Relaxed point defects in NaSiSe2 (P2/c)

Each is one defect in a periodic cell, named by the atoms that it adds and removes. Nearby atoms may have rearranged, and its site needn't be the most stable one. Unless it was free, the lattice is the bulk crystal's, which may come from another functional.

One interstitial Si atom (Na16Se32Si17, charge +2), relaxed in r2SCAN+rVV10:
65
Lattice="8.9544 -7.9511 -0.0135 -8.9544 -7.9511 0.0135 6.3134 0 -11.386" pbc="T T T"
Na 6.371 -11.879 -11.355
Se -0.416 -9.831 -11.357
Se 4.002 -6.092 -11.354
Se 4.201 -14.054 -11.286
Se 4.123 -9.849 -11.301
Se 8.511 -9.673 -11.336
Na 1.843 -8.015 -11.341
Se -0.38 -6.054 -11.27
Na 6.259 -3.937 -11.341
Se 4.154 -1.925 -11.272
Si -1.587 -7.869 -10.777
Si 7.323 -7.72 -10.819
Si 3.772 -14.096 -8.991
Si 3.618 -6.174 -9.037
Se 2.324 -4.341 -8.666
Se 2.745 -12.162 -8.638
Na 4.802 -10.089 -8.502
Se -1.893 -8.177 -8.464
Se 6.949 -8.001 -8.514
Se 11.392 -8.013 -8.493
Na 9.196 -5.813 -8.495
Na 4.624 -2.126 -8.493
Se 2.465 -8.141 -8.446
Si 0.235 -5.924 -8.397
Se 6.725 -4.189 -8.367
Se 7.106 -12.351 -8.296
Si 5.683 -6.097 -7.956
Si 5.838 -14.214 -7.885
Si 11.024 -7.733 -6.179
Si 1.981 -7.828 -6.146
Se 0.765 -5.995 -5.762
Se 5.203 -9.832 -5.707
Se 9.787 -9.675 -5.68
Se 5.228 -6.067 -5.67
Se 5.216 -1.982 -5.737
Se 0.995 -13.862 -5.582
Na 3.124 -11.886 -5.641
Na 7.444 -11.73 -5.561
Se 0.801 -9.76 -5.634
Se -3.5 -6.182 -5.588
Na 7.54 -4.02 -5.61
Na 2.993 -3.911 -5.644
Si -4.793 -8.096 -5.158
Si 4.084 -8.031 -5.127
Si 0.473 -1.744 -3.359
Si 0.472 -9.71 -3.321
Se -0.571 -11.624 -2.889
Na -2.948 -9.981 -2.872
Se -0.618 -3.631 -2.921
Na 1.577 -13.653 -2.775
Na 5.992 -9.822 -2.803
Se -5.182 -7.825 -2.84
Se -0.786 -7.778 -2.806
Se 3.755 -7.718 -2.828
Se 8.261 -7.747 -2.764
Na 1.447 -5.711 -2.833
Se 3.64 -11.56 -2.672
Se 3.632 -3.716 -2.721
Si 2.548 -9.664 -2.268
Si 2.549 -1.825 -2.322
Si 7.932 -8.086 -0.471
Si -1.05 -8.038 -0.496
Na 4.537 -4.245 -0.055
Na 4.476 -11.675 -0.008
Se 2.078 -5.901 -0.024

One interstitial Si atom (Na16Se32Si17, charge +4), loosely relaxed in r2SCAN+rVV10:
65
Lattice="8.9544 -7.9511 -0.0135 -8.9544 -7.9511 0.0135 6.3134 0 -11.386" pbc="T T T"
Se 3.954 -6.134 -11.378
Se 8.408 -5.853 -11.371
Se -0.353 -9.919 -11.328
Se 4.219 -9.88 -11.341
Se 8.557 -9.629 -11.326
Na 6.231 -3.969 -11.345
Se 4.379 -14.016 -11.213
Se 4.229 -1.885 -11.231
Si 7.343 -7.685 -10.816
Se -0.087 -6.169 -10.849
Si -1.49 -7.996 -10.696
Si 3.535 -6.267 -9.084
Si 3.798 -14.134 -8.96
Se 2.084 -4.508 -8.705
Se 2.843 -12.172 -8.628
Na 4.756 -9.996 -8.546
Se 2.318 -8.208 -8.517
Se 6.921 -7.974 -8.514
Se 11.365 -8 -8.498
Na 9.174 -5.695 -8.497
Si 0.065 -5.928 -8.445
Se 6.583 -4.176 -8.368
Na 4.515 -2.132 -8.449
Se 7.172 -12.392 -8.277
Se -1.572 -8.015 -8.317
Si 5.595 -6.112 -7.979
Si 5.826 -14.217 -7.762
Si 1.905 -7.957 -6.224
Si 11.007 -7.682 -6.181
Se 0.497 -6.153 -6.088
Se 5.212 -1.895 -5.761
Se 5.108 -9.802 -5.74
Se 9.817 -9.646 -5.655
Se 5.086 -6.037 -5.708
Na 2.966 -3.849 -5.653
Se 0.949 -13.827 -5.612
Na 3.11 -11.893 -5.635
Na 7.443 -11.441 -5.603
Se 0.764 -9.867 -5.647
Na 7.442 -4.133 -5.577
Se -3.461 -6.134 -5.489
Si -4.816 -8.034 -5.136
Si 3.997 -8.007 -5.148
Si 0.461 -9.748 -3.322
Si 0.493 -1.759 -3.332
Se -0.649 -3.624 -2.951
Na 1.605 -13.596 -2.855
Se -0.581 -11.658 -2.879
Na -2.919 -9.971 -2.916
Se -0.764 -7.782 -2.853
Se 3.68 -7.699 -2.863
Na 5.988 -9.735 -2.814
Se -5.219 -7.816 -2.802
Na 1.437 -5.666 -2.763
Se 3.673 -3.726 -2.755
Se 3.657 -11.554 -2.657
Se 8.373 -7.719 -2.693
Si 2.534 -9.671 -2.265
Si 2.572 -1.861 -2.323
Si -1.006 -8.034 -0.529
Si 8.019 -8.063 -0.421
Na 4.602 -11.584 -0.057
Na -4.352 -8.203 -0.071
Na 4.629 -4.38 -0.116
Na 0.145 -11.782 -0.001

One interstitial Si atom (Na16Se32Si17, charge -2), loosely relaxed in r2SCAN+rVV10:
65
Lattice="8.9544 -7.9511 -0.0135 -8.9544 -7.9511 0.0135 6.3134 0 -11.386" pbc="T T T"
Na 5.832 -12.232 -11.372
Se -0.403 -9.772 -11.374
Na 10.669 -4.037 -11.391
Se 3.9 -9.78 -11.328
Si 7.578 -9.997 -11.107
Si -1.649 -7.85 -10.859
Si 7.069 -7.773 -10.72
Si 3.622 -14.234 -9.079
Si 3.607 -5.95 -9.076
Se 2.642 -12.273 -8.727
Se 2.447 -4.091 -8.689
Na 4.778 -10.051 -8.628
Se -1.956 -8.163 -8.551
Se 2.472 -7.931 -8.619
Na 9.115 -5.879 -8.551
Na 4.632 -2.15 -8.57
Se 11.283 -8.137 -8.489
Na 0.214 -5.958 -8.521
Se 6.724 -12.32 -8.438
Se 6.864 -7.826 -8.403
Se 6.836 -4.042 -8.416
Si 5.705 -14.23 -8.007
Si 5.687 -5.9 -7.978
Si 2.119 -7.859 -6.286
Si 10.987 -7.782 -6.189
Se 5.429 -9.815 -5.862
Na 3.203 -11.839 -5.835
Se 0.961 -13.896 -5.656
Na -1.128 -11.325 -5.741
Se 1.199 -9.781 -5.736
Se 9.801 -9.744 -5.698
Se -3.599 -6.217 -5.691
Se 0.975 -6.043 -5.652
Se 5.346 -5.941 -5.695
Na -1.33 -4.055 -5.73
Na 3.011 -4.004 -5.719
Se 5.164 -1.998 -5.749
Si 4.255 -8.004 -5.354
Si -4.841 -8.113 -5.143
Si 0.528 -1.827 -3.382
Se 3.998 -7.824 -3.072
Se 3.826 -11.792 -3.015
Se -0.498 -3.758 -3.014
Na 1.584 -13.656 -2.882
Se -0.505 -11.675 -2.875
Na 6.096 -10.006 -2.949
Na 1.617 -5.949 -2.852
Na -2.859 -9.979 -2.844
Se 8.26 -7.856 -2.827
Se -5.132 -7.838 -2.832
Se 3.665 -3.717 -2.723
Se -0.617 -7.925 -2.639
Si 2.93 -9.821 -2.401
Si 2.596 -1.817 -2.307
Si 0.613 -9.887 -2.038
Si 7.891 -8.213 -0.534
Si -1.278 -7.917 -0.411
Na 4.27 -12.18 -0.18
Se 3.538 -9.521 -0.193
Se 1.971 -13.928 -0.053
Se 6.496 -6.387 -0.025
Se 2.067 -6.093 -0.031
Se -2.435 -5.939 -0.014
Na 0.07 -4.062 -0.014
Se -2.03 -2.141 -0.004

One interstitial Si atom (Na16Se32Si17, charge -4), relaxed in r2SCAN+rVV10:
65
Lattice="8.9544 -7.9511 -0.0135 -8.9544 -7.9511 0.0135 6.3134 0 -11.386" pbc="T T T"
Se 4.377 -9.922 -11.375
Na 6.549 -4.08 -11.361
Na 1.787 -11.916 -11.257
Na 10.661 -11.677 -11.345
Se 4.371 -6.169 -11.35
Si 4.674 -13.329 -10.749
Si 6.472 -14.841 -10.648
Se 8.8 -9.907 -10.215
Si 3.745 -6.092 -9.099
Si 3.598 -13.816 -8.763
Se 2.407 -8.001 -8.662
Se 2.594 -4.222 -8.731
Na 4.661 -10.117 -8.567
Na 9.019 -6.161 -8.614
Na 0.158 -5.892 -8.576
Na 4.713 -2.113 -8.59
Se 6.782 -8.003 -8.508
Se -2.221 -7.869 -8.507
Se 11.439 -7.942 -8.477
Se 2.27 -12.041 -8.352
Se 6.811 -4.212 -8.387
Se 6.756 -12.157 -8.242
Si 5.747 -6.161 -7.963
Si 5.601 -13.967 -7.612
Si 2.091 -7.738 -6.36
Si 11.15 -7.813 -6.183
Se 0.777 -9.612 -5.874
Na 7.719 -11.563 -5.768
Se 5.171 -9.96 -5.715
Se -3.569 -9.821 -5.738
Se 5.33 -6.081 -5.655
Se 1.033 -5.918 -5.711
Na 7.688 -4.073 -5.746
Na 3.284 -3.974 -5.73
Se 1.151 -1.924 -5.732
Se 0.998 -14.038 -5.521
Na 2.968 -11.848 -5.497
Si 4.151 -8.056 -5.291
Se -3.513 -6.07 -5.269
Si -4.711 -8.066 -5.033
Si 0.463 -9.554 -3.563
Si 0.732 -2.019 -3.41
Se -0.48 -11.534 -3.095
Se 3.808 -7.686 -3.058
Se -0.507 -3.845 -3.061
Se 8.452 -8.093 -2.981
Na 6.005 -10.013 -2.857
Se -0.811 -7.724 -2.874
Na 1.636 -5.747 -2.879
Na -2.849 -9.916 -2.775
Se -5.142 -7.949 -2.755
Se 3.91 -3.832 -2.805
Na 1.533 -13.782 -2.745
Se 3.415 -11.382 -2.549
Si 2.393 -9.373 -2.32
Si 2.708 -2.055 -2.192
Se 6.207 -6.576 -1.074
Si 7.799 -8.201 -0.718
Si -0.707 -8.16 -0.483
Si 1.682 -8.372 -0.216
Na 0.523 -11.544 -0.08
Se 2.351 -6.216 -0.13
Se 2.109 -14.022 -0.005
Se -6.673 -9.94 -0.017
Se -2.036 -2.163 -0.015

One interstitial Si atom (Na16Se32Si17, charge +3, atomic moments summing to 0.6 μB), loosely relaxed in r2SCAN+rVV10:
65
Lattice="8.9544 -7.9511 -0.0135 -8.9544 -7.9511 0.0135 6.3134 0 -11.386" pbc="T T T"
Na 6.407 -11.853 -11.352
Se 3.995 -6.099 -11.372
Se 4.27 -14.042 -11.252
Se 4.172 -9.864 -11.315
Se -0.405 -9.85 -11.342
Se 8.519 -9.664 -11.341
Na 6.26 -3.956 -11.34
Se 4.208 -1.898 -11.247
Se -0.246 -6.082 -11.044
Si 7.333 -7.708 -10.821
Si -1.548 -7.912 -10.697
Si 3.586 -6.223 -9.073
Si 3.789 -14.097 -8.971
Se 2.215 -4.392 -8.709
Se 2.783 -12.158 -8.618
Na 4.764 -10.028 -8.525
Se 2.375 -8.153 -8.497
Se 6.933 -7.998 -8.516
Se 11.398 -8.005 -8.492
Na 9.187 -5.779 -8.501
Na 4.639 -2.081 -8.462
Se -1.814 -8.182 -8.383
Si 0.203 -5.801 -8.424
Se 6.665 -4.198 -8.374
Se 7.161 -12.376 -8.265
Si 5.644 -6.112 -7.968
Si 5.846 -14.253 -7.84
Si 1.937 -7.886 -6.198
Si 11.018 -7.716 -6.179
Se 0.644 -6.047 -5.928
Se 5.164 -9.814 -5.732
Se 9.782 -9.657 -5.666
Se 5.155 -6.06 -5.693
Na 2.947 -3.895 -5.656
Se 5.194 -1.974 -5.718
Se 0.982 -13.851 -5.594
Na 3.132 -11.894 -5.634
Na 7.395 -11.605 -5.553
Se 0.791 -9.81 -5.649
Se -3.49 -6.178 -5.559
Na 7.507 -4.098 -5.6
Si -4.808 -8.089 -5.139
Si 4.033 -8.024 -5.148
Si 0.468 -9.741 -3.328
Si 0.476 -1.748 -3.342
Se -0.558 -11.658 -2.885
Na -2.925 -10.01 -2.874
Se 3.713 -7.715 -2.855
Se -0.639 -3.625 -2.932
Na 1.614 -13.656 -2.795
Na 5.992 -9.754 -2.807
Se -5.191 -7.831 -2.815
Se -0.774 -7.79 -2.831
Na 1.422 -5.701 -2.824
Se 3.658 -11.564 -2.67
Se 8.307 -7.724 -2.74
Se 3.633 -3.732 -2.727
Si 2.542 -9.679 -2.278
Si 2.554 -1.847 -2.323
Si 7.989 -8.064 -0.452
Si -1.025 -8.04 -0.517
Na 4.551 -11.559 -0.052
Na 4.569 -4.259 -0.065
Na -4.418 -8.091 -0.026
Se 2.098 -5.895 -0.016

One interstitial Si atom (Na16Se32Si17, charge +1, atomic moments summing to 0.4 μB), loosely relaxed in r2SCAN+rVV10:
65
Lattice="8.9544 -7.9511 -0.0135 -8.9544 -7.9511 0.0135 6.3134 0 -11.386" pbc="T T T"
Na 10.79 -11.756 -11.391
Se 8.545 -9.735 -11.369
Se 8.459 -13.966 -11.344
Na 6.323 -11.879 -11.345
Se -0.437 -9.786 -11.336
Se 4.112 -9.841 -11.318
Na 1.82 -7.924 -11.293
Se 4.094 -6.081 -11.334
Se 13.07 -6.117 -11.321
Na 6.283 -3.947 -11.303
Se 4.121 -1.949 -11.287
Si -1.65 -7.833 -10.776
Si 7.384 -7.782 -10.799
Si 3.693 -14.1 -9.005
Si 3.715 -6.059 -8.999
Se 2.683 -12.151 -8.654
Se 2.254 -4.269 -8.614
Na 4.813 -10.046 -8.527
Se -2.034 -8.177 -8.499
Se 7.145 -8.094 -8.509
Se 11.315 -8.035 -8.503
Na 9.194 -5.827 -8.5
Na 4.585 -2.168 -8.499
Se 2.556 -8.051 -8.439
Se 6.934 -12.309 -8.295
Si 0.254 -5.674 -8.297
Se 6.79 -4.217 -8.343
Si 5.765 -6.163 -7.954
Si 5.737 -14.204 -7.911
Si 2.033 -7.807 -6.166
Si 10.989 -7.762 -6.191
Na 3.14 -11.894 -5.67
Se 0.848 -9.754 -5.68
Se 5.238 -9.836 -5.718
Se 9.765 -9.702 -5.666
Se 0.846 -5.962 -5.702
Se 5.206 -1.988 -5.736
Se 0.984 -13.878 -5.589
Na 7.443 -11.747 -5.563
Se -3.567 -6.184 -5.603
Se 5.283 -6.078 -5.649
Na 7.568 -4.054 -5.616
Na 3.016 -3.932 -5.638
Si -4.822 -8.109 -5.169
Si 4.125 -8.031 -5.126
Si 0.517 -9.723 -3.359
Si 0.459 -1.748 -3.348
Se -0.553 -11.622 -2.916
Na -2.917 -9.959 -2.882
Se -0.605 -3.649 -2.91
Na 1.554 -13.69 -2.793
Na 5.992 -9.861 -2.806
Se -5.192 -7.814 -2.847
Se -0.715 -7.793 -2.791
Se 3.799 -7.762 -2.821
Se 8.204 -7.77 -2.78
Na 1.485 -5.721 -2.82
Se 3.668 -11.614 -2.698
Se 3.628 -3.682 -2.7
Si 2.583 -9.71 -2.291
Si 2.531 -1.798 -2.3
Si 7.881 -8.091 -0.477
Si -1.01 -8.048 -0.48
Se 2.106 -5.941 -0.026
Na 4.483 -4.194 -0.042

One interstitial Si atom (Na16Se32Si17, charge -1, atomic moments summing to 0.5 μB), loosely relaxed in r2SCAN+rVV10:
65
Lattice="8.9544 -7.9511 -0.0135 -8.9544 -7.9511 0.0135 6.3134 0 -11.386" pbc="T T T"
Na 5.808 -12.226 -11.383
Se 8.395 -6.094 -11.388
Se 3.925 -5.97 -11.36
Si 7.57 -9.851 -11.284
Se 3.958 -9.817 -11.299
Si -1.662 -7.819 -10.878
Si 7.049 -7.699 -10.639
Si 3.614 -14.208 -9.112
Si 3.595 -5.995 -9.034
Se 2.615 -12.26 -8.734
Se 2.449 -4.12 -8.713
Na 4.683 -10.064 -8.556
Se -1.968 -8.122 -8.57
Se 2.431 -7.968 -8.578
Na 4.63 -2.151 -8.574
Se 6.725 -12.258 -8.453
Se 11.299 -8.115 -8.496
Na 0.202 -5.952 -8.514
Na 9.112 -5.877 -8.512
Se 6.847 -7.875 -8.358
Se 6.806 -4.086 -8.411
Si 5.698 -14.185 -8.044
Si 5.663 -5.93 -7.92
Si 2.113 -7.835 -6.236
Si 10.991 -7.78 -6.193
Na 3.186 -11.85 -5.84
Na -1.108 -11.33 -5.783
Se 5.417 -9.81 -5.83
Se 5.193 -1.981 -5.764
Se 0.96 -13.896 -5.658
Se 9.807 -9.744 -5.709
Se -3.597 -6.174 -5.73
Na -1.332 -4.045 -5.726
Na 3.034 -3.976 -5.72
Se 1.212 -9.746 -5.557
Se 0.98 -6.009 -5.637
Se 5.362 -5.952 -5.636
Si 4.25 -8.003 -5.312
Si -4.818 -8.094 -5.178
Si 0.539 -1.812 -3.392
Se 3.864 -11.844 -3.042
Se 3.968 -7.862 -3.017
Se -0.478 -3.746 -3.008
Na 1.6 -13.708 -2.899
Se -0.533 -11.74 -2.902
Na -2.868 -9.988 -2.853
Na 6.127 -10.012 -2.943
Se -5.098 -7.827 -2.859
Se 8.253 -7.848 -2.844
Na 1.62 -5.913 -2.839
Se 3.672 -3.705 -2.718
Se -0.594 -7.951 -2.617
Si 2.949 -9.896 -2.457
Si 2.61 -1.793 -2.319
Si 0.613 -9.946 -2.214
Si 7.878 -8.201 -0.552
Si -1.266 -7.943 -0.387
Se 3.508 -9.643 -0.185
Na -4.637 -4.346 -0.208
Se 1.946 -13.882 -0.067
Se 6.474 -6.374 -0.059
Se -6.698 -9.717 0.002
Na 0.087 -4.025 -0.013
Na 4.344 -4.037 -0.007
Se -2.048 -2.128 -0.006

One interstitial Se atom (Na16Se33Si16, charge +2), loosely relaxed in r2SCAN+rVV10:
65
Lattice="8.9544 -7.9511 -0.0135 -8.9544 -7.9511 0.0135 6.3134 0 -11.386" pbc="T T T"
Se 8.143 -5.903 -11.387
Na 6.038 -3.941 -11.378
Na 6.666 -12.032 -11.289
Na 10.778 -11.822 -11.305
Se 13.018 -9.758 -11.314
Se 8.565 -9.652 -11.276
Se 3.785 -6.357 -11.309
Se 4.28 -13.972 -11.233
Si -1.548 -7.813 -10.808
Si 7.238 -7.811 -10.781
Se 2.26 -10.901 -10.447
Si 3.748 -14.215 -8.993
Si 3.619 -6.168 -8.975
Na 9.081 -5.973 -8.557
Se 2.582 -4.233 -8.644
Se 2.597 -12.221 -8.451
Se -1.93 -8.102 -8.5
Se 6.934 -8.076 -8.483
Se 11.335 -8.077 -8.53
Na 0.226 -5.919 -8.481
Na 4.697 -2.164 -8.549
Se 6.776 -12.202 -8.375
Na 4.741 -10.064 -8.429
Se 2.403 -8.071 -8.387
Se 6.791 -4.23 -8.375
Si 5.804 -14.144 -7.89
Si 5.707 -6.115 -7.946
Si 11.094 -7.736 -6.202
Si 2.049 -7.752 -6.094
Se 1.22 -13.713 -5.765
Se 5.257 -1.98 -5.806
Na 7.607 -11.813 -5.695
Se 5.332 -9.77 -5.663
Se 9.74 -9.563 -5.688
Na 2.99 -3.894 -5.732
Na -1.312 -11.93 -5.642
Se 0.904 -9.733 -5.583
Se -3.472 -6.173 -5.584
Se 0.88 -5.966 -5.591
Se 5.312 -6.035 -5.649
Na 3.347 -11.781 -5.415
Si -4.735 -8.106 -5.155
Si 4.159 -7.992 -5.115
Si 0.471 -1.67 -3.359
Si 0.525 -9.699 -3.296
Na -2.993 -10.052 -3.016
Se -0.635 -3.558 -2.972
Se -0.485 -11.64 -2.88
Se 3.543 -3.67 -2.859
Na 1.643 -13.702 -2.845
Na 6.014 -9.807 -2.803
Se -5.084 -7.836 -2.841
Se 3.79 -7.716 -2.798
Se 8.238 -7.669 -2.786
Na 1.374 -5.685 -2.838
Se -0.837 -7.847 -2.745
Se 3.676 -11.54 -2.577
Si 2.551 -1.762 -2.32
Si 2.581 -9.645 -2.203
Na 4.415 -5.453 -0.908
Si 7.968 -8.053 -0.485
Si -1.147 -8.109 -0.446
Se -2.005 -10.307 -0.221
Se -6.629 -6.095 -0.012
Se 2.104 -1.889 -0.026

One interstitial Se atom (Na16Se33Si16, charge +4), loosely relaxed in r2SCAN+rVV10:
65
Lattice="8.9544 -7.9511 -0.0135 -8.9544 -7.9511 0.0135 6.3134 0 -11.386" pbc="T T T"
Na 6.96 -11.905 -11.371
Se 12.637 -6.437 -11.354
Na 6.185 -3.997 -11.374
Se 8.75 -9.663 -11.338
Na 10.168 -4.08 -11.215
Si 7.277 -7.951 -10.863
Si -1.415 -7.706 -10.787
Se 4.161 -11.796 -10.738
Si 3.691 -6.249 -9.026
Si 3.738 -14.509 -8.949
Na 9.047 -6.345 -8.781
Se 2.743 -4.258 -8.737
Se 6.911 -8.242 -8.584
Na 4.923 -2.305 -8.585
Se 11.416 -8.405 -8.507
Se -1.79 -8.151 -8.527
Na 0.323 -5.823 -8.479
Se 6.768 -12.284 -8.377
Na 4.629 -10.084 -8.387
Se 2.383 -8.101 -8.444
Se 6.958 -4.37 -8.45
Se 2.497 -12.629 -8.272
Si 5.865 -14.264 -7.97
Si 5.788 -6.215 -8.015
Si 11.166 -7.932 -6.258
Se 1.365 -13.692 -6.207
Si 2.101 -7.775 -6.142
Se 5.279 -2.058 -5.802
Na -1.307 -11.868 -5.653
Se 5.421 -9.754 -5.725
Se 9.596 -9.502 -5.71
Se -3.532 -6.239 -5.683
Se 5.402 -6.084 -5.728
Na 3.096 -4.01 -5.719
Se 0.989 -9.782 -5.617
Se 0.93 -5.978 -5.642
Na -1.401 -4.071 -5.572
Na 3.464 -11.732 -5.439
Si -4.69 -8.186 -5.139
Si 4.208 -8.002 -5.146
Si 0.536 -1.671 -3.377
Si 0.611 -9.749 -3.325
Na -2.932 -10.156 -2.998
Na 6.056 -9.649 -2.917
Se -0.792 -7.901 -2.906
Se -5.044 -7.828 -2.866
Se 8.409 -7.574 -2.881
Na 1.415 -5.678 -2.907
Se -0.651 -3.481 -2.878
Na 1.798 -13.602 -2.836
Se -0.434 -11.659 -2.82
Se 3.845 -7.659 -2.848
Se 3.609 -3.726 -2.684
Se 3.821 -11.512 -2.648
Si 2.62 -1.771 -2.36
Si 2.698 -9.62 -2.281
Si -1.059 -8.178 -0.643
Si 8.177 -7.872 -0.62
Se 1.86 -6.071 -0.17
Se -6.869 -9.757 -0.059
Se -2.837 -9.597 -0.034
Se 6.726 -9.442 -0.022
Se -2.43 -6.424 -0.003
Se -6.451 -6.05 -0.008
Na -4.328 -3.945 -0.008

One interstitial Se atom (Na16Se33Si16, charge -2), loosely relaxed in r2SCAN+rVV10:
65
Lattice="8.9544 -7.9511 -0.0135 -8.9544 -7.9511 0.0135 6.3134 0 -11.386" pbc="T T T"
Se -0.147 -6.018 -11.352
Na 6.75 -11.774 -11.28
Na 10.867 -11.475 -11.303
Se 4.162 -10.018 -11.341
Se -0.338 -9.805 -11.302
Se 13.194 -9.565 -11.252
Na 10.732 -4.106 -11.311
Na 6.011 -3.791 -11.309
Si 7.163 -7.683 -10.952
Si -1.419 -7.764 -10.857
Se 10.784 -6.883 -10.882
Si 3.439 -14.182 -9.448
Si 3.655 -6.157 -9.139
Se 2.684 -4.208 -8.68
Se 2.682 -12.208 -8.564
Se 6.968 -8.064 -8.637
Se -1.899 -8.04 -8.584
Na 4.695 -10.17 -8.54
Se 2.413 -8.067 -8.544
Na 9.331 -6.062 -8.535
Na 0.201 -5.829 -8.499
Se 6.88 -4.277 -8.377
Na 4.84 -2.105 -8.441
Se 6.718 -12.252 -8.344
Si 5.528 -14.181 -8.21
Se 11.479 -8.326 -8.176
Si 5.739 -6.155 -8.07
Si 2.074 -7.795 -6.247
Si 11.088 -7.963 -6.023
Se -3.671 -6.26 -5.799
Se 5.33 -6.125 -5.769
Na 3.193 -11.986 -5.704
Se 5.296 -9.871 -5.738
Se 0.864 -9.73 -5.735
Se 0.999 -5.948 -5.699
Na 3.159 -3.92 -5.697
Se 9.796 -9.862 -5.574
Na -1.508 -4.191 -5.555
Na 7.718 -4.194 -5.643
Se 5.403 -2.047 -5.644
Se 1.092 -14.017 -5.518
Si 4.151 -8.07 -5.217
Si -4.728 -8.214 -5.045
Si 0.524 -9.685 -3.428
Si 0.526 -1.836 -3.292
Se -0.398 -11.637 -2.952
Se -0.841 -7.852 -2.88
Se 8.37 -7.789 -2.863
Se 3.827 -7.679 -2.925
Na 1.393 -5.747 -2.946
Se -0.677 -3.666 -2.852
Na -2.904 -10.174 -2.787
Na 6.067 -9.718 -2.779
Na 1.735 -13.727 -2.749
Se 3.726 -11.494 -2.657
Se -4.979 -7.941 -2.715
Se 3.615 -3.791 -2.695
Si 2.596 -9.597 -2.358
Si 2.62 -1.858 -2.231
Si -1.19 -8.143 -0.555
Si 8.111 -7.846 -0.548
Se -1.523 -13.667 -0.162
Se 1.577 -5.752 -0.222
Se 2.22 -9.53 -0.071
Se -2.457 -6.214 -0.06

One interstitial Se atom (Na16Se33Si16, charge -4), loosely relaxed in r2SCAN+rVV10:
65
Lattice="8.9544 -7.9511 -0.0135 -8.9544 -7.9511 0.0135 6.3134 0 -11.386" pbc="T T T"
Se 4.139 -9.938 -11.357
Se 8.511 -9.752 -11.37
Se 4.058 -6.18 -11.362
Se 8.382 -5.994 -11.362
Na 6.202 -3.884 -11.38
Se 8.438 -1.943 -11.355
Si -1.663 -7.86 -11.011
Si 7.306 -7.829 -10.833
Se 4.566 -14.173 -9.961
Si 3.657 -6.167 -9.066
Se 1.963 -11.865 -8.689
Se -1.75 -8.273 -8.734
Se 2.603 -4.249 -8.693
Na 4.579 -1.894 -8.637
Na 4.582 -10.43 -8.543
Se 2.452 -8.091 -8.52
Se 6.882 -8.146 -8.546
Na 0.194 -5.997 -8.545
Se 11.031 -7.977 -8.438
Na 8.972 -5.987 -8.407
Se 6.693 -4.264 -8.435
Si 3.142 -13.744 -8.099
Si 5.736 -14.451 -8.011
Se 6.795 -12.423 -8.038
Si 5.703 -6.186 -7.977
Si 2.239 -7.758 -6.205
Si 11.298 -7.754 -6.134
Si -4.204 -7.435 -6.01
Na -1.221 -11.525 -5.875
Se -3.441 -9.608 -5.864
Se 5.335 -9.95 -5.774
Se 5.536 -6.194 -5.658
Se 1.283 -1.934 -5.661
Na 3.308 -12.075 -5.553
Se 1.048 -9.662 -5.628
Se 1.259 -5.894 -5.618
Na 3.529 -3.82 -5.57
Se 1.045 -13.957 -5.543
Na -1.315 -4.444 -5.455
Si 4.285 -8.124 -5.159
Se -3.492 -5.918 -4.552
Si 0.56 -9.643 -3.351
Si 0.775 -2.113 -3.392
Se -0.531 -11.533 -3.086
Se 8.468 -8.207 -3.119
Na -2.992 -9.782 -2.977
Na 6.18 -10.117 -2.937
Se -0.435 -3.944 -2.912
Na 1.634 -13.94 -2.804
Se -5.234 -8.029 -2.753
Se 3.931 -7.848 -2.846
Se -0.673 -7.736 -2.799
Na 1.758 -5.793 -2.797
Se 3.639 -11.62 -2.679
Se 3.903 -3.849 -2.601
Si 2.614 -9.707 -2.29
Si 2.73 -1.949 -2.219
Se 6.726 -6.097 -1.615
Si 7.816 -7.922 -0.845
Si -1.052 -8.136 -0.513
Na -0.222 -12.153 -0.121
Se 6.702 -9.754 -0.094
Se 2.09 -13.91 -0.019
Na 4.813 -4.706 -0.025
Na -4.444 -3.963 -0.025

One interstitial Se atom (Na16Se33Si16, charge +1, atomic moments summing to 0.6 μB), loosely relaxed in r2SCAN+rVV10:
65
Lattice="8.9544 -7.9511 -0.0135 -8.9544 -7.9511 0.0135 6.3134 0 -11.386" pbc="T T T"
Na 6.125 -3.933 -11.355
Se 4.269 -13.995 -11.273
Na 6.459 -11.877 -11.332
Se 4.116 -10.029 -11.342
Se 13.056 -9.788 -11.298
Se 8.582 -9.665 -11.307
Se 3.962 -6.203 -11.337
Na 1.855 -3.971 -11.34
Si -1.535 -7.79 -10.83
Si 7.24 -7.822 -10.817
Se 1.604 -11.18 -10.061
Si 3.821 -14.269 -9.024
Si 3.673 -6.14 -9.021
Se 2.638 -4.203 -8.659
Na 4.747 -10.042 -8.502
Se -1.832 -8.119 -8.516
Se 6.982 -8.07 -8.503
Se 11.366 -8.092 -8.524
Se 2.428 -8.041 -8.452
Na 0.275 -5.876 -8.506
Na 9.168 -5.917 -8.545
Na 4.771 -2.157 -8.532
Se 2.81 -12.306 -8.363
Se 6.819 -12.222 -8.375
Se 6.835 -4.235 -8.364
Si 5.747 -6.129 -7.958
Si 5.865 -14.178 -7.923
Si 11.068 -7.763 -6.188
Si 2.057 -7.743 -6.152
Na 3.069 -3.91 -5.755
Se 5.302 -1.954 -5.765
Na 7.578 -11.863 -5.665
Se 5.265 -9.838 -5.692
Se 9.774 -9.653 -5.72
Se 5.359 -6.082 -5.657
Se 1.065 -13.86 -5.62
Na -1.312 -11.907 -5.641
Se 0.887 -9.71 -5.621
Se -3.523 -6.154 -5.628
Se 0.928 -5.934 -5.624
Na 3.18 -11.821 -5.434
Si -4.744 -8.101 -5.154
Si 4.155 -8.019 -5.151
Si 0.476 -1.698 -3.399
Si 0.498 -9.688 -3.321
Se -0.629 -3.575 -2.954
Se -0.518 -11.625 -2.91
Se 3.545 -3.659 -2.892
Na 1.604 -13.689 -2.805
Na -2.971 -10.029 -2.832
Na 6.007 -9.818 -2.81
Se -5.079 -7.806 -2.843
Se -0.812 -7.816 -2.774
Se 3.785 -7.724 -2.833
Se 8.243 -7.705 -2.797
Na 1.39 -5.704 -2.842
Se 3.67 -11.548 -2.614
Si 2.566 -1.741 -2.382
Si 2.565 -9.655 -2.232
Na 4.417 -5.312 -0.852
Si -1.148 -8.132 -0.468
Si 7.974 -8.068 -0.497
Se -6.813 -9.801 -0.075
Se -6.723 -5.996 -0.015
Se 1.874 -5.926 -0.007
